Relaxed point defects in Ag2SnSe3 (Cc)

Each is one defect in a periodic cell, named by the atoms that it adds and removes. Nearby atoms may have rearranged, and its site needn't be the most stable one. Unless it was free, the lattice is the bulk crystal's, which may come from another functional.

One interstitial H atom (Ag48HSe72Sn24, charge +1), loosely relaxed in r2SCAN+rVV10:
145
Lattice="11.0062 -6.3628 0.1122 11.0062 6.3628 0.1122 -2.5255 0 27.3793" pbc="T T T"
Sn 3.531 -1.328 0.181
Sn 10.77 -1.157 0.286
Sn 18.116 -1.157 0.295
Ag 14.796 -3.004 0.566
Se 2.44 1.009 0.615
Se 9.485 0.978 0.618
Ag 7.526 -3.369 0.715
Ag 11.018 3.087 0.728
Se 16.878 0.987 0.757
Se 5.973 -1.149 1.084
Se 9.57 5.317 1.091
Se 13.231 -0.998 1.191
Se 10.023 -3.333 1.326
Se 6.235 3.102 1.253
Se 13.53 3.01 1.36
H 2.188 0.713 2.052
Ag 9.917 1.505 3.081
Ag 17.405 1.519 3.213
Sn 5.837 -0.716 3.7
Sn 9.445 5.553 3.713
Ag 9.103 -2.964 3.813
Sn 13.196 -0.781 3.83
Se 11.979 5.406 3.862
Ag 16.858 -2.704 3.998
Se 8.31 -0.511 4.119
Ag 13.308 3.141 4.134
Se 15.665 -0.431 4.238
Ag 2.077 1.225 4.369
Se 4.873 -3.027 4.519
Se 4.662 1.366 4.48
Se 8.441 3.3 4.548
Se 11.877 -2.882 4.723
Se 11.854 1.12 4.766
Se 19.326 1.144 4.92
Ag 1.464 -1.014 6.291
Ag 8.632 -1.151 6.552
Ag 15.911 -1.217 6.635
Ag 5.073 1.034 7.11
Sn 4.956 -2.971 7.172
Sn 8.63 3.438 7.207
Sn 12.231 -2.877 7.349
Ag 8.604 -5.369 7.535
Ag 12.235 1.119 7.487
Se 11.093 3.488 7.738
Se 7.391 -3.052 7.814
Se 3.564 -0.976 7.841
Se 14.681 -3.118 7.883
Se 7.569 1.161 7.933
Se 11.192 -5.208 7.973
Se 14.832 1.138 7.998
Se 18.118 -1.075 8.08
Se 10.779 -0.959 8.073
Ag 11.284 3.373 10.328
Ag 7.594 -2.879 10.417
Ag 14.9 -2.911 10.477
Ag 3.286 -1.042 10.488
Sn 10.923 -5.161 10.607
Sn 14.608 1.243 10.632
Sn 7.241 1.27 10.558
Ag 10.605 -1.048 10.718
Ag 18.065 -1.014 10.756
Se 5.985 -0.882 10.91
Se 13.331 -0.892 10.998
Se 9.723 5.394 11.007
Se 2.424 1.312 11.3
Se 9.748 1.346 11.39
Se 17.113 1.335 11.454
Se 9.756 -3.244 11.74
Se 6.081 3.194 11.671
Se 13.432 3.173 11.722
Ag 5.645 -1.118 13.425
Ag 12.959 -1.093 13.516
Ag 9.27 5.279 13.519
Sn 2.155 1.126 13.919
Sn 9.476 1.164 14.008
Sn 16.822 1.151 14.073
Se 0.887 -1.018 14.25
Se 8.242 -1.009 14.296
Se 15.566 -1.004 14.381
Ag 6.066 3.217 14.416
Ag 9.785 -3.118 14.493
Ag 13.424 3.224 14.47
Se 8.298 -5.326 14.809
Se 4.639 0.99 14.757
Se 11.962 1.019 14.835
Se 4.926 -3.082 14.967
Se 12.305 -3.092 15.044
Se 8.579 3.282 15.032
Ag 1.311 -1.544 16.716
Ag 8.625 -1.512 16.775
Ag 15.956 -1.535 16.853
Sn 8.271 -5.617 17.427
Sn 4.609 0.732 17.378
Sn 11.953 0.746 17.457
Ag 4.529 -3.483 17.64
Ag 11.841 -3.508 17.695
Se -0.262 0.498 17.74
Ag 8.169 2.877 17.692
Se 7.08 0.513 17.829
Se 14.427 0.528 17.892
Se 7.198 -3.337 18.2
Se 10.862 3.015 18.245
Se 14.533 -3.356 18.266
Se 3.351 -1.237 18.281
Se 10.692 -1.239 18.322
Se 18.006 -1.227 18.418
Ag 11.078 -5.108 20.241
Ag 7.374 1.253 20.227
Ag 14.745 1.251 20.3
Sn 7.378 -3.356 20.836
Sn 3.716 2.993 20.789
Ag 3.771 -1.023 20.923
Sn 11.053 2.988 20.88
Ag 7.434 5.373 20.933
Ag 11.079 -0.989 20.96
Se 9.802 -3.239 21.5
Se 2.293 1.051 21.514
Se 6.127 3.134 21.5
Se 6.302 -1.084 21.615
Se 13.627 -1.082 21.627
Se 9.608 1.063 21.608
Se 13.471 3.108 21.588
Se 9.974 5.275 21.62
Se 16.971 1.068 21.697
Ag 9.965 -3.464 24.064
Ag 2.138 1.015 24.138
Ag 6.361 2.858 24.062
Sn 5.995 -1.272 24.223
Sn 13.359 -1.22 24.232
Ag 9.346 1.016 24.224
Ag 13.679 2.854 24.171
Sn 9.654 5.094 24.219
Ag 16.785 1.048 24.323
Se 8.452 -5.481 24.722
Se 4.776 0.883 24.678
Se 12.058 0.878 24.693
Se 1.179 -1.303 24.965
Se 8.508 -1.334 25.056
Se 15.861 -1.311 25.075
Se 12.196 -3.185 25.291
Se 4.851 -3.196 25.367
Se 8.533 3.172 25.382
Ag 4.32 1.01 27.195
Ag 11.769 1.032 27.214
Ag 8.219 -5.37 27.254

One interstitial H atom (Ag48HSe72Sn24, charge -1), relaxed in r2SCAN+rVV10:
145
Lattice="11.0062 -6.3628 0.1122 11.0062 6.3628 0.1122 -2.5255 0 27.3793" pbc="T T T"
Sn 3.448 -1.168 0.237
Sn 10.778 -1.173 0.282
Sn 18.141 -1.184 0.349
Se 2.173 0.972 0.596
Se 9.492 0.961 0.606
Se 16.908 0.989 0.61
Ag 7.351 -3.199 0.721
Ag 11.116 2.975 0.772
Ag 14.698 -3.293 0.867
Se 9.637 5.232 1.049
Se 5.925 -0.988 1.07
Se 13.264 -1.045 1.128
Se 9.874 -3.285 1.308
Se 6.226 3.072 1.276
Se 13.61 3.062 1.378
Ag 2.47 1.398 3.115
Ag 9.856 1.505 3.098
Ag 17.161 1.495 3.104
Sn 5.914 -0.83 3.72
Sn 9.652 5.515 3.681
Sn 13.254 -0.759 3.76
Ag 9.544 -2.85 4
Ag 5.729 3.373 3.99
Ag 13.467 3.421 4.124
Se 1.085 -0.718 4.174
Se 15.737 -0.59 4.175
Se 8.371 -0.527 4.188
Se 19.388 1.186 4.526
Se 8.42 3.324 4.48
Se 5.011 -3.072 4.597
Se 12.164 -3.013 4.567
Se 4.604 1.124 4.619
Se 12.02 1.266 4.552
Ag 8.679 -1.416 6.57
Ag 16.002 -0.967 6.686
Ag 0.834 -0.714 6.739
Ag 19.087 0.574 7.017
Sn 8.657 3.222 7.12
Sn 12.275 -2.886 7.226
Ag 12.574 1.112 7.177
Ag 5.038 0.999 7.264
Sn 5.101 -2.582 7.4
Se 7.54 -3.386 7.744
Se 11.096 3.283 7.709
Se 14.722 -2.989 7.779
Se 10.951 -0.845 7.841
Se 7.569 0.937 7.884
Se 10.738 -4.884 7.977
Se 15.014 1.247 8.016
Se 18.121 -1.415 8.213
Se 3.041 -0.365 8.222
H 2.305 0.847 8.677
Ag 7.85 -2.945 10.24
Ag 11.227 3.34 10.291
Ag 14.822 -2.964 10.367
Ag 10.633 -1.063 10.424
Sn 7.226 1.201 10.483
Sn 10.947 -5.067 10.587
Sn 14.603 1.172 10.558
Ag 3.457 -1.09 10.768
Se 6.124 -1.036 10.878
Ag 18.104 -1.002 10.92
Se 9.769 5.455 10.904
Se 13.314 -0.93 11.076
Se 9.732 1.291 11.335
Se 2.442 1.306 11.406
Se 17.112 1.37 11.457
Se 6.025 3.119 11.583
Se 13.387 3.086 11.672
Se 9.872 -3.138 11.783
Ag 5.495 -1.102 13.358
Ag 9.332 5.286 13.41
Ag 12.96 -1.057 13.602
Sn 9.466 1.149 13.952
Sn 16.824 1.146 14.045
Sn 2.095 1.21 13.984
Se 0.89 -0.982 14.283
Se 8.156 -0.97 14.311
Ag 6.094 3.216 14.315
Se 15.581 -1.013 14.413
Ag 13.467 3.278 14.38
Ag 9.7 -3.089 14.511
Se 8.303 -5.358 14.794
Se 4.606 1.025 14.757
Se 11.949 1.078 14.834
Se 8.596 3.302 14.947
Se 4.947 -3.087 14.972
Se 12.225 -3.033 15.134
Ag 1.337 -1.554 16.728
Ag 8.628 -1.479 16.781
Ag 16.026 -1.552 16.87
Sn 8.29 -5.603 17.416
Sn 4.618 0.75 17.375
Sn 11.936 0.767 17.45
Ag 4.516 -3.505 17.632
Ag 8.153 2.925 17.604
Ag 11.844 -3.475 17.791
Se -0.248 0.515 17.754
Se 7.089 0.558 17.826
Se 14.408 0.508 17.891
Se 7.205 -3.33 18.198
Se 10.851 3.035 18.239
Se 14.545 -3.342 18.285
Se 3.377 -1.229 18.289
Se 10.668 -1.198 18.359
Se 18.036 -1.197 18.461
Ag 7.383 1.283 20.23
Ag 11.081 -5.105 20.264
Ag 14.725 1.257 20.294
Sn 7.388 -3.344 20.839
Sn 3.725 3.011 20.813
Ag 3.741 -0.982 20.942
Sn 11.048 3.022 20.88
Ag 11.087 -0.984 21.014
Ag 18.43 -0.948 21.113
Se 9.805 -3.238 21.545
Se 6.141 3.154 21.51
Se 6.301 -1.073 21.583
Se 2.286 1.09 21.568
Se 9.616 1.088 21.612
Se 13.465 3.128 21.582
Se 9.972 5.294 21.647
Se 13.633 -1.083 21.669
Se 16.946 1.107 21.708
Ag 10.034 -3.489 24.126
Ag 6.38 2.892 24.096
Sn 6.017 -1.257 24.202
Ag 9.39 1.022 24.242
Ag 2.062 1.053 24.218
Ag 13.67 2.898 24.177
Sn 13.35 -1.253 24.292
Sn 9.691 5.114 24.268
Ag 16.764 1.023 24.353
Se 4.769 0.895 24.575
Se 8.437 -5.473 24.693
Se 12.086 0.887 24.685
Se 1.189 -1.304 24.989
Se 8.522 -1.328 25.037
Se 15.863 -1.336 25.101
Se 4.868 -3.178 25.338
Se 8.562 3.176 25.396
Se 12.199 -3.161 25.455
Ag 4.335 1.119 27.074
Ag 8.038 -5.316 27.223
Ag 11.748 1.075 27.214

One interstitial H atom (Ag48HSe72Sn24, atomic moments summing to 0.7 μB), relaxed in r2SCAN+rVV10:
145
Lattice="11.0062 -6.3628 0.1122 11.0062 6.3628 0.1122 -2.5255 0 27.3793" pbc="T T T"
Sn 10.836 -1.171 0.29
Sn 18.096 -1.174 0.316
Se 2.483 0.814 0.5
Se 9.564 0.971 0.637
Ag 11.107 3.077 0.637
Ag 14.71 -3.199 0.701
Se 16.913 1.002 0.746
Ag 7.634 -3.4 0.773
Se 9.574 5.271 1.078
Se 13.312 -1.018 1.167
Se 6.21 3.07 1.242
Se 10.151 -3.381 1.298
Se 6.173 -1.195 1.27
Se 13.563 3.094 1.373
H 2.333 0.473 1.945
Ag 9.946 1.475 3.099
Ag 17.35 1.501 3.221
Ag 9.222 -2.859 3.74
Sn 9.52 5.587 3.689
Sn 13.258 -0.754 3.788
Sn 6.027 -0.722 3.793
Se 12.042 5.519 3.94
Ag 16.916 -2.725 3.974
Ag 2.264 1.382 4.131
Ag 13.396 3.251 4.072
Se 15.715 -0.461 4.284
Se 8.468 -0.476 4.391
Se 4.788 1.345 4.521
Se 8.503 3.329 4.535
Se 4.951 -3.002 4.585
Se 11.953 -2.851 4.714
Se 11.971 1.191 4.711
Se 19.394 1.225 4.803
Ag 1.437 -1.115 6.335
Ag 15.936 -1.241 6.683
Ag 8.576 -1.21 6.813
Ag 5.02 1.004 7.146
Sn 4.989 -3.008 7.217
Sn 8.653 3.426 7.19
Sn 12.28 -2.887 7.337
Ag 8.698 -5.373 7.35
Ag 12.268 1.085 7.388
Se 11.096 3.418 7.795
Se 14.713 -3.126 7.938
Se 3.56 -1.029 7.861
Se 11.236 -5.217 7.968
Se 7.388 -3.163 7.964
Se 18.193 -1.039 8.034
Se 14.84 1.112 8.018
Se 7.541 1.178 7.956
Se 10.86 -0.972 8.105
Ag 11.268 3.406 10.388
Ag 14.91 -2.893 10.53
Ag 3.258 -1.047 10.495
Sn 10.926 -5.147 10.586
Ag 7.6 -2.811 10.559
Sn 14.599 1.242 10.634
Sn 7.245 1.313 10.564
Ag 10.581 -1.073 10.723
Ag 18.024 -0.989 10.681
Se 5.965 -0.828 10.91
Se 13.319 -0.885 11.014
Se 9.696 5.426 11.007
Se 2.422 1.314 11.305
Se 9.754 1.332 11.392
Se 17.105 1.352 11.457
Se 6.107 3.239 11.698
Se 13.433 3.169 11.746
Se 9.787 -3.254 11.793
Ag 5.649 -1.129 13.423
Ag 12.921 -1.084 13.526
Ag 9.268 5.294 13.527
Sn 2.145 1.134 13.918
Sn 9.461 1.167 14.004
Sn 16.81 1.15 14.064
Se 0.885 -1.016 14.237
Se 8.24 -1.012 14.313
Se 15.551 -1.007 14.334
Ag 6.042 3.203 14.445
Ag 9.784 -3.117 14.545
Ag 13.424 3.226 14.495
Se 8.279 -5.319 14.81
Se 4.624 0.977 14.757
Se 11.944 1.028 14.831
Se 4.929 -3.081 14.971
Se 8.564 3.289 15.023
Se 12.312 -3.086 15.063
Ag 1.306 -1.539 16.708
Ag 8.612 -1.517 16.799
Ag 15.919 -1.535 16.807
Sn 8.244 -5.617 17.427
Sn 4.582 0.742 17.38
Sn 11.93 0.744 17.449
Ag 4.51 -3.47 17.648
Ag 11.813 -3.484 17.725
Se -0.284 0.517 17.69
Ag 8.17 2.86 17.694
Se 7.053 0.515 17.829
Se 14.409 0.53 17.843
Se 7.175 -3.34 18.211
Se 14.511 -3.339 18.245
Se 10.844 3.012 18.209
Se 3.328 -1.226 18.291
Se 10.668 -1.222 18.356
Se 17.971 -1.243 18.365
Ag 11.026 -5.156 20.225
Ag 7.359 1.251 20.23
Ag 14.697 1.244 20.252
Sn 3.669 3.004 20.777
Sn 10.984 3.027 20.849
Sn 7.339 -3.344 20.856
Ag 3.736 -1.025 20.955
Ag 11.044 -0.997 21.016
Ag 18.199 -1 21.014
Se 9.787 5.279 21.448
Se 9.773 -3.264 21.493
Se 2.253 1.059 21.475
Se 6.063 3.085 21.531
Se 13.412 3.103 21.519
Se 6.266 -1.071 21.641
Se 9.586 1.076 21.606
Se 13.596 -1.077 21.652
Se 16.88 1.117 21.712
Ag 9.944 -3.451 24.074
Ag 1.995 1.086 24.084
Ag 6.198 2.833 24.122
Ag 13.616 2.898 24.117
Sn 9.541 5.14 24.074
Ag 9.346 1.037 24.24
Sn 5.927 -1.245 24.26
Sn 13.307 -1.21 24.273
Ag 16.704 1.099 24.356
Se 1.026 -1.275 24.612
Se 8.364 -5.44 24.683
Se 4.635 0.862 24.744
Se 12.036 0.91 24.726
Se 8.464 -1.311 25.042
Se 15.817 -1.285 25.083
Se 8.448 3.219 25.29
Se 4.753 -3.156 25.4
Se 12.143 -3.157 25.361
Ag 8.328 -5.484 27.237
Sn 1.291 -1.465 27.326
Ag 4.391 0.928 27.299
Ag 11.775 1.126 27.256

One interstitial S atom (Ag48SSe72Sn24, charge -2), relaxed in r2SCAN+rVV10:
145
Lattice="11.0062 -6.3628 0.1122 11.0062 6.3628 0.1122 -2.5255 0 27.3793" pbc="T T T"
Sn 3.46 -1.034 0.247
Sn 18.254 -1.082 0.43
Sn 10.624 -0.68 0.437
Ag 10.874 3.681 0.424
Ag 6.924 1.299 0.483
Ag 7.558 -3.336 0.871
Se 20.811 -0.349 0.946
Se 16.943 1.067 0.855
Se 2.613 1.227 0.928
Se 13.168 -0.797 1.032
Se 10.092 -3.065 1.085
Se 5.96 -1.107 1.114
Se 9.525 1.469 1.147
Se 13.396 3.212 1.17
S 7.627 3.92 2.349
Ag 5.226 2.782 2.428
Ag 16.94 1.159 3.45
Ag 9.045 -3.343 3.508
Sn 9.343 5.319 3.462
Ag 2.386 1.331 3.562
Sn 5.879 -0.892 3.727
Sn 13.246 -0.936 3.7
Ag 9.813 1.327 3.777
Ag 13.113 3.393 3.834
Se 15.717 -1.215 3.955
Se 8.358 -0.92 4.17
Se 11.828 5.591 4.202
Se 11.895 -3.046 4.55
Se 4.84 1.251 4.504
Se 15.737 3.223 4.609
Se 19.219 0.913 4.749
Se 12.212 1.116 4.712
Se 8.509 3.177 5.043
Ag 16.414 -1.268 6.403
Ag 12.211 4.794 6.561
Ag 8.575 -1.294 6.671
Sn 4.965 -3.06 7.122
Sn 12.288 -3.013 7.152
Ag 5.028 1.105 7.249
Ag 19.78 0.828 7.326
Ag 12.292 0.908 7.346
Sn 8.798 3.277 7.516
Se 14.757 -2.975 7.706
Se 3.561 -1.04 7.702
Se 7.373 -3.29 7.816
Se 11.29 -5.331 7.939
Se 10.84 -1.142 8.01
Se 14.904 1.025 7.994
Se 7.549 1.021 8.104
Se 18.269 -1.135 8.202
Se 11.21 3.136 8.253
Ag 15.003 -3.089 10.267
Ag 3.221 -1.159 10.277
Ag 7.532 -2.97 10.383
Sn 10.933 -5.093 10.521
Sn 14.69 1.177 10.602
Ag 10.882 -0.944 10.668
Sn 7.276 1.061 10.669
Ag 17.848 -1.242 10.784
Ag 11.417 3.66 10.852
Se 9.625 5.517 10.957
Se 5.927 -1.025 11.057
Se 13.525 -1.004 11.073
Se 2.445 1.242 11.225
Se 9.818 1.352 11.429
Se 17.186 1.194 11.5
Se 9.801 -3.129 11.608
Se 6.023 2.963 11.746
Se 13.691 3.128 11.855
Ag 9.307 5.187 13.454
Ag 5.574 -1.145 13.588
Ag 13.019 -1.14 13.573
Sn 2.211 1.14 13.849
Sn 9.569 1.107 14.016
Sn 16.878 1.092 14.108
Se 0.937 -1.006 14.203
Ag 9.754 -3.218 14.326
Se 8.273 -1.033 14.25
Se 15.61 -1.042 14.513
Ag 6.221 3.271 14.461
Ag 13.481 3.275 14.625
Se 8.361 -5.423 14.849
Se 4.672 1.053 14.775
Se 12.059 1.007 14.861
Se 12.252 -3.152 15.027
Se 5.003 -3.166 15.087
Se 8.717 3.245 15.064
Ag 8.68 -1.568 16.702
Ag 1.261 -1.356 16.71
Ag 16.182 -1.471 16.958
Sn 4.666 0.742 17.392
Sn 8.373 -5.59 17.491
Sn 12.019 0.767 17.491
Ag 12.03 -3.468 17.746
Ag 8.265 2.879 17.737
Ag 4.619 -3.54 17.758
Se 7.142 0.513 17.786
Se 14.464 0.497 18.027
Se -0.182 0.615 17.972
Se 7.292 -3.31 18.21
Se 3.394 -1.265 18.2
Se 3.666 3.044 18.156
Se 10.98 3.073 18.226
Se 10.735 -1.252 18.26
Se 18.168 -1.214 18.56
Ag 7.45 1.265 20.198
Ag 14.578 1.498 20.368
Ag 10.996 -4.855 20.504
Sn 3.801 3.004 20.812
Sn 7.412 -3.248 20.886
Ag 11.286 -1.332 20.872
Ag 3.715 -1.227 20.865
Sn 11.083 3.036 20.888
Ag 7.325 5.302 21.175
Se 9.811 0.909 21.303
Se 2.401 1.006 21.381
Se 13.785 -1.058 21.598
Se 6.237 -0.988 21.589
Se 16.951 1.143 21.555
Se 6.181 2.999 21.637
Se 9.953 5.3 21.603
Se 9.713 -3.142 21.914
Se 13.377 3.128 21.927
Ag 9.401 1.233 23.781
Ag 2.486 0.938 24.036
Ag 16.379 1.483 24.023
Sn 13.433 -1.292 24.246
Sn 5.897 -0.979 24.247
Sn 9.713 5.23 24.234
Se 11.926 -3.319 24.328
Ag 6.087 3.188 24.291
Se 8.175 -5.553 24.619
Ag 9.26 -3.213 24.7
Se 11.95 0.692 24.71
Ag 13.518 2.73 24.701
Se 1.195 -1.178 24.998
Se 15.884 -0.928 25.028
Se 4.8 1.095 25.143
Se 8.371 -0.841 25.159
Se 8.572 3.197 25.165
Se 4.863 -2.955 25.441
Ag 11.239 -2.925 26.865
Ag 8.905 -4.943 27.041
Ag 11.997 1.277 27.215
Se 13.946 -2.961 27.386

One interstitial S atom (Ag48SSe72Sn24), relaxed in r2SCAN+rVV10:
145
Lattice="11.0062 -6.3628 0.1122 11.0062 6.3628 0.1122 -2.5255 0 27.3793" pbc="T T T"
Sn 3.466 -1.117 0.221
Sn 10.834 -1.071 0.254
Sn 18.15 -1.098 0.3
Se 2.186 1.034 0.45
Se 9.479 1.013 0.615
Se 16.877 1.035 0.679
Ag 7.494 -3.31 0.786
Ag 11.024 3.093 0.816
Ag 14.677 -3.19 0.854
Se 9.66 5.398 0.989
Se 5.972 -1.094 1.064
Se 13.318 -0.925 1.148
Se 6.239 3.147 1.186
Se 10.015 -3.204 1.305
Se 13.553 3.136 1.364
Ag 13.312 -4.799 3.062
Ag 9.809 1.384 3.122
Ag 16.966 1.331 3.221
Sn 9.668 5.756 3.588
Sn 5.9 -0.702 3.673
Sn 13.269 -0.707 3.775
Ag 9.512 -2.658 3.904
Ag 17.042 -2.654 3.914
Ag 13.18 3.608 4.024
Se 4.68 1.444 4.113
Se 8.323 -4.981 4.31
Se 1.056 -0.44 4.27
Se 8.625 3.514 4.374
Se 4.824 -2.971 4.483
Se 15.668 -0.573 4.541
Se 8.294 -0.437 4.458
Se 11.997 1.322 4.539
Se 12.132 -2.932 4.583
Ag 4.213 0.871 6.539
Ag 8.56 -1.886 6.576
Ag 12.081 4.837 6.712
Ag 9.065 -4.931 6.806
Sn 8.523 3.663 7.009
Sn 4.873 -3.004 7.128
Ag 11.999 0.946 7.123
Ag 15.911 -0.921 7.162
Sn 12.384 -2.935 7.25
S 6.789 1.939 7.302
Se 14.814 -3.156 7.841
Se 18.426 -0.548 7.779
Se 3.413 -1.095 7.875
Se 11.35 -5.244 7.976
Se 10.763 -1.157 7.956
Se 14.532 1.231 8.001
Se 10.754 3.1 8.035
Se 7.152 -3.436 8.069
Se 7.946 0.406 8.361
Ag 17.868 -1.101 10.248
Ag 15.007 -3.063 10.434
Ag 3.301 -1.01 10.501
Sn 10.896 -5.059 10.579
Ag 7.383 -2.891 10.631
Ag 10.88 -0.972 10.624
Sn 14.53 1.259 10.63
Ag 11.011 3.533 10.661
Sn 7.303 1.005 10.796
Se 13.479 -0.987 11.036
Se 9.509 5.609 10.984
Se 2.397 1.332 11.326
Se 5.849 -0.962 11.39
Se 17.034 1.192 11.45
Se 6.259 3.175 11.533
Se 9.748 -3.088 11.619
Se 9.808 1.241 11.586
Se 13.355 3.196 11.71
Ag 12.971 -1.119 13.541
Ag 9.374 5.144 13.486
Ag 5.516 -1.177 13.936
Sn 2.136 1.159 13.945
Sn 16.795 1.021 14.075
Sn 9.533 1.054 14.164
Ag 9.681 -3.259 14.343
Se 0.931 -1.026 14.258
Ag 6.241 3.222 14.25
Se 8.229 -1.077 14.435
Se 15.572 -1.137 14.45
Ag 13.451 3.203 14.421
Se 8.28 -5.46 14.797
Se 4.618 1.124 14.82
Se 12.031 0.969 14.926
Se 12.175 -3.101 15.04
Se 4.872 -3.314 15.15
Se 8.669 3.232 15.094
Ag 1.319 -1.56 16.724
Ag 8.712 -1.597 16.874
Ag 16.039 -1.565 16.907
Sn 8.286 -5.621 17.431
Sn 4.632 0.777 17.432
Sn 12.001 0.724 17.546
Ag 11.859 -3.495 17.716
Ag 4.527 -3.529 17.849
Se -0.246 0.508 17.75
Se 7.106 0.521 17.824
Ag 8.191 2.899 17.763
Se 14.454 0.456 18.022
Se 7.217 -3.349 18.247
Se 14.533 -3.33 18.319
Se 3.368 -1.221 18.277
Se 10.903 3.008 18.276
Se 10.727 -1.241 18.433
Se 18.04 -1.209 18.498
Ag 7.371 1.27 20.226
Ag 11.061 -5.079 20.254
Ag 14.711 1.278 20.409
Sn 3.711 3.03 20.846
Sn 7.4 -3.336 20.886
Ag 3.746 -0.95 20.918
Sn 11.076 3.032 20.917
Ag 7.436 5.391 21.031
Ag 11.066 -0.941 21.078
Se 6.133 3.142 21.522
Se 9.821 -3.217 21.559
Se 6.297 -1.056 21.601
Se 2.271 1.099 21.563
Se 9.6 1.126 21.632
Se 13.483 3.175 21.645
Se 9.988 5.307 21.642
Se 13.624 -1.057 21.693
Se 16.974 1.099 21.734
Ag 10.073 -3.43 24.147
Ag 6.4 2.92 24.104
Sn 6.014 -1.191 24.219
Ag 2.074 1.1 24.193
Ag 13.691 2.932 24.244
Sn 13.359 -1.202 24.304
Ag 9.355 1.111 24.254
Sn 9.709 5.159 24.258
Ag 16.73 1.143 24.354
Se 8.441 -5.417 24.573
Se 4.77 0.955 24.636
Se 12.075 0.933 24.662
Se 1.211 -1.265 24.984
Se 8.539 -1.265 25.023
Se 15.887 -1.244 25.077
Se 4.884 -3.095 25.404
Se 8.561 3.255 25.426
Se 12.235 -3.122 25.463
Ag 8.036 -5.174 27.072
Ag 4.295 1.038 27.149
Ag 11.727 1.192 27.166

One interstitial S atom (Ag48SSe72Sn24, charge -1, atomic moments summing to 0.7 μB), loosely relaxed in r2SCAN+rVV10:
145
Lattice="11.0062 -6.3628 0.1122 11.0062 6.3628 0.1122 -2.5255 0 27.3793" pbc="T T T"
Sn 3.427 -1.203 0.265
Sn 10.752 -1.226 0.252
Sn 18.181 -1.206 0.379
Se 16.826 0.914 0.52
Se 9.623 1.006 0.515
Se 2.15 0.936 0.624
Ag 7.324 -3.298 0.658
Ag 14.717 -3.368 0.788
Ag 11.016 3.217 0.888
Se 13.244 -1.153 1.076
Se 5.923 -1.072 1.101
Se 6.229 3.009 1.194
Se 9.83 -3.313 1.294
Se 13.578 2.97 1.299
Se 9.553 5.341 1.279
Ag 9.491 1.42 3.025
Ag 17.231 1.415 2.972
Ag 2.48 1.254 3.153
Sn 13.18 -0.934 3.7
Sn 5.938 -0.83 3.735
Ag 5.667 3.435 3.805
Ag 9.62 -2.989 4.015
Ag 13.322 3.068 4.028
Se 15.64 -0.539 4.13
Se 12.171 5.412 4.067
Sn 9.606 5.462 4.091
Se 8.389 -0.719 4.286
Se 11.785 1.02 4.411
Se 8.275 3.215 4.502
Se 4.661 1.151 4.581
Se 19.233 1.221 4.553
Se 15.923 3.243 4.638
Se 12.196 -3.164 4.656
Ag 15.986 -1.372 6.468
Ag 12.223 4.327 6.539
S 9.972 5.521 6.615
Ag 12.863 1.212 6.785
Ag 8.687 -0.903 6.877
Sn 5.061 -2.955 7.18
Sn 8.629 3.476 7.15
Sn 12.34 -2.815 7.33
Ag 4.738 0.907 7.255
Ag 19.213 0.909 7.258
Se 7.49 -3.053 7.849
Se 3.357 -1.209 7.789
Se 11.122 -0.683 7.834
Se 7.294 1.21 7.929
Se 14.758 -3.09 7.958
Se 15.089 1.105 8.046
Se 10.873 2.566 8.064
Se 11.076 -4.86 8.151
Se 17.937 -1.185 8.203
Ag 11.384 3.793 10.26
Ag 7.66 -2.803 10.45
Ag 3.301 -0.866 10.421
Ag 10.557 -0.931 10.37
Ag 14.972 -2.641 10.536
Sn 7.227 1.278 10.528
Sn 14.594 1.36 10.638
Sn 10.975 -4.844 10.699
Ag 18.015 -0.977 10.857
Se 9.736 5.681 10.905
Se 5.971 -0.864 10.987
Se 13.284 -0.741 11.053
Se 9.737 1.436 11.354
Se 2.49 1.47 11.353
Se 17.112 1.416 11.498
Se 6.105 3.183 11.737
Se 13.454 3.324 11.717
Se 9.822 -2.934 11.837
Ag 9.259 5.275 13.384
Ag 5.611 -1.077 13.512
Ag 13.024 -1.046 13.581
Sn 2.182 1.199 13.942
Sn 9.468 1.183 13.947
Sn 16.816 1.207 14.096
Se 0.88 -0.936 14.227
Se 8.208 -0.951 14.378
Se 15.613 -0.977 14.425
Ag 13.388 3.273 14.445
Ag 6.159 3.278 14.476
Ag 9.756 -3.086 14.6
Se 8.305 -5.324 14.806
Se 11.95 1.049 14.84
Se 4.658 1.069 14.803
Se 4.886 -3.059 15.029
Se 8.68 3.334 15.023
Se 12.303 -3.042 15.095
Ag 1.308 -1.499 16.692
Ag 8.649 -1.466 16.85
Ag 15.986 -1.489 16.908
Sn 8.288 -5.584 17.427
Sn 4.612 0.783 17.41
Sn 11.938 0.8 17.46
Ag 4.539 -3.459 17.716
Ag 8.163 2.946 17.671
Ag 11.851 -3.441 17.754
Se -0.245 0.553 17.753
Se 7.087 0.579 17.853
Se 14.409 0.559 17.916
Se 7.212 -3.312 18.218
Se 14.546 -3.31 18.317
Se 3.341 -1.193 18.284
Se 10.866 3.073 18.258
Se 10.702 -1.174 18.397
Se 18.028 -1.17 18.479
Ag 11.1 -5.105 20.271
Ag 7.417 1.295 20.254
Ag 14.726 1.256 20.331
Sn 3.741 3.011 20.838
Sn 7.394 -3.345 20.856
Ag 3.753 -1.013 20.938
Sn 11.062 3.04 20.899
Ag 11.113 -0.968 21.049
Ag 18.432 -0.943 21.131
Se 9.815 -3.229 21.532
Se 6.156 3.152 21.542
Se 6.31 -1.067 21.577
Se 2.307 1.075 21.561
Se 9.636 1.103 21.638
Se 13.47 3.126 21.627
Se 13.66 -1.088 21.69
Se 16.952 1.115 21.737
Se 9.977 5.307 21.669
Ag 10.016 -3.434 24.107
Ag 6.431 2.819 24.113
Sn 5.988 -1.287 24.181
Ag 2.089 1.027 24.199
Ag 13.59 2.891 24.234
Sn 13.389 -1.274 24.31
Ag 9.321 1.058 24.266
Sn 9.69 5.126 24.289
Ag 16.792 0.938 24.391
Se 12.05 0.83 24.624
Se 4.769 0.866 24.614
Se 8.461 -5.448 24.719
Se 1.189 -1.294 25.018
Se 8.491 -1.326 25.01
Se 15.892 -1.399 25.123
Se 4.852 -3.229 25.295
Se 12.198 -3.189 25.412
Se 8.568 3.209 25.461
Ag 11.649 0.992 27.135
Ag 8.009 -5.387 27.235
Ag 4.474 0.957 27.152
